Relaxed point defects in TiNi2Li3O6 (C2)

Each is one defect in a periodic cell, named by the atoms that it adds and removes. Nearby atoms may have rearranged, and its site needn't be the most stable one. Unless it was free, the lattice is the bulk crystal's, which may come from another functional.

One O vacancy (Li24Ni16O47Ti8), relaxed in r2SCAN+U:
95
Lattice="10.1777 0 -0.036 -3.3219 -8.6275 -4.7934 7.0678 -17.255 -19.2457" pbc="T T T"
Ti 13.896 -25.814 -24.021
O 9.622 -24.508 -22.961
O 4.587 -24.482 -22.893
Li 5.453 -23.11 -21.634
Li 10.528 -23.015 -21.645
O 6.115 -21.589 -20.385
O 11.205 -21.528 -20.389
O 13.878 -20.202 -20.431
O 8.677 -20.15 -20.318
Ti 4.502 -21.557 -19.297
Ni 12.148 -20.104 -19.256
Ni 9.554 -18.708 -19.271
Ni 14.742 -18.722 -19.26
Ni 7.083 -20.139 -19.24
O 5.467 -20.215 -18.152
O 10.357 -20.02 -18.188
O 12.943 -18.575 -18.155
O 8.037 -18.598 -18.134
O 5.482 -17.258 -18.098
Li 13.76 -17.221 -16.88
Li 11.428 -18.903 -16.814
Li 6.109 -18.762 -16.796
Li 6.118 -15.718 -16.831
Li 11.394 -15.549 -16.83
Li 8.487 -17.209 -16.736
O 12.04 -17.243 -15.66
O 9.596 -15.923 -15.668
O 4.507 -15.895 -15.557
O 12.134 -14.28 -15.612
O 7.063 -14.45 -15.511
O 7.027 -17.258 -15.435
Ti 10.493 -17.199 -14.589
Ni 10.368 -14.377 -14.482
Ti 12.964 -12.978 -14.496
Ni 2.76 -15.792 -14.434
Ni 7.838 -15.844 -14.43
Ni 5.305 -14.362 -14.416
O 8.613 -14.458 -13.387
O 11.231 -12.854 -13.403
O 1.016 -15.895 -13.314
O 6.088 -15.894 -13.256
O 3.536 -14.251 -13.264
O 6.263 -12.915 -13.326
Li 6.935 -14.431 -12.08
Li 9.543 -12.91 -12.067
Li 12.099 -11.42 -12.065
Li 1.886 -14.444 -12.035
Li 4.493 -12.962 -12.007
Li 6.958 -11.502 -12.023
O 5.307 -11.568 -10.802
O 12.973 -10.08 -10.765
O 2.667 -12.824 -10.694
O 7.798 -12.816 -10.706
O 10.428 -11.407 -10.732
O 7.878 -10.077 -10.701
Ni 3.546 -11.466 -9.653
Ti 0.996 -12.937 -9.637
Ti 6.101 -12.9 -9.628
Ni 8.633 -11.465 -9.626
Ni 6.09 -10.079 -9.645
Ni 11.172 -10.038 -9.634
Ti 8.524 -8.572 -9.535
O 4.312 -10.071 -8.59
O 11.993 -8.631 -8.641
O 6.872 -11.559 -8.48
O 1.754 -11.416 -8.523
O 9.373 -10.083 -8.534
O 6.966 -8.618 -8.476
Li 2.796 -10.181 -7.329
Li 5.26 -8.595 -7.275
Li 2.717 -7.072 -7.302
Li 7.682 -10.149 -7.218
Li 7.715 -7.043 -7.234
Li 0.056 -8.591 -7.125
O 3.481 -8.636 -6.049
O 6.09 -7.256 -5.966
O 8.623 -5.673 -5.992
O 3.553 -5.637 -5.991
O 0.943 -7.269 -5.868
O -1.602 -8.699 -5.811
Ti 2.022 -8.594 -4.985
Ni -0.809 -7.124 -4.851
Ni 4.359 -7.148 -4.818
Ni 1.769 -5.72 -4.819
Ni 6.878 -5.713 -4.832
O 2.655 -4.195 -3.764
O 7.706 -4.185 -3.791
O 0.009 -5.713 -3.683
O 5.104 -5.624 -3.674
Li 3.425 -2.822 -2.458
Li 0.787 -4.289 -2.395
Li 5.941 -4.267 -2.447
Li 8.538 -2.884 -2.439
O 9.439 -1.467 -1.076
O 4.12 -1.299 -0.987
